Relaxed surfaces of HO5Cd2Hg2CaF (C2/m)

Miller indices refer to the conventional cell with roughly a = 6.0 Å, b = 3.5 Å, c = 32.4 Å, beta = 92.5°. A slab's termination, or an adsorbate's site, needn't be the most stable one. Unless it was free, the lattice is the bulk crystal's, which may come from another functional.

A (001) slab (2 Ca, 4 Cd, 2 F, 2 H, 4 Hg and 10 O atoms), relaxed in r2SCAN+rVV10:
24
Lattice="3.4877 0 0 1.7439 3.0046 0 0 0 45.3729" pbc="T T F"
F 3.488 2.559 7.499
Ca 3.488 0.559 8.488
O 1.744 1.582 9.693
Hg 1.744 0.762 11.498
O 3.488 2.952 13.311
Cd 3.488 0.931 14.471
O 1.744 1.913 15.634
Hg 1.744 1.053 17.431
O 1.744 0.2 19.23
Cd 3.488 1.182 20.395
O 1.744 2.178 21.508
H 1.744 2.182 22.474
H 1.744 0.182 22.899
O 1.744 0.187 23.865
Cd 3.488 1.183 24.978
O 1.744 2.165 26.143
Hg 1.744 1.312 27.942
O 1.744 0.451 29.739
Cd 3.488 1.434 30.902
O 1.744 2.417 32.062
Hg 1.744 1.603 33.875
O 1.744 0.783 35.68
Ca 3.488 1.806 36.885
F 1.744 2.811 37.874

A (001) slab (4 Ca, 8 Cd, 4 F, 4 H, 8 Hg and 20 O atoms), relaxed in r2SCAN+rVV10 with the first 26 atoms held:
48
Lattice="3.4877 0 0 1.7439 3.0046 0 0 0 77.9488" pbc="T T F"
H 1.744 2.183 22.476
H 1.744 0.181 22.896
O 1.744 0.186 23.862
Cd 3.488 1.182 24.975
O 1.744 2.165 26.141
Hg 1.744 1.312 27.94
O 1.744 0.453 29.737
Cd 3.488 1.435 30.9
O 1.744 2.418 32.061
Hg 1.744 1.594 33.87
O 1.744 0.763 35.669
Ca 3.488 1.785 36.874
F 1.744 2.79 37.863
F 1.744 0.757 40.086
Ca 3.488 1.762 41.075
O 1.744 2.784 42.28
Hg 1.744 1.953 44.079
O 1.744 1.129 45.888
Cd 3.488 2.112 47.049
O 3.488 0.09 48.212
Hg 1.744 2.235 50.009
O 1.744 1.383 51.808
Cd 3.488 2.365 52.974
O 3.488 0.357 54.086
H 3.488 0.361 55.052
H 1.744 1.364 55.472
F 3.488 2.562 7.501
Ca 3.488 0.563 8.49
O 1.744 1.584 9.695
Hg 1.744 0.767 11.5
O 3.488 2.96 13.313
Cd 3.488 0.94 14.474
O 1.744 1.921 15.638
Hg 1.744 1.058 17.433
O 1.744 0.201 19.231
Cd 3.488 1.183 20.397
O 1.744 2.179 21.511
O 1.744 1.368 56.438
Cd 3.488 2.364 57.552
O 3.488 0.341 58.718
Hg 1.744 2.489 60.516
O 1.744 1.626 62.311
Cd 3.488 2.608 63.475
O 3.488 0.587 64.635
Hg 1.744 2.781 66.449
O 1.744 1.963 68.254
Ca 3.488 2.985 69.459
F 3.488 0.985 70.448
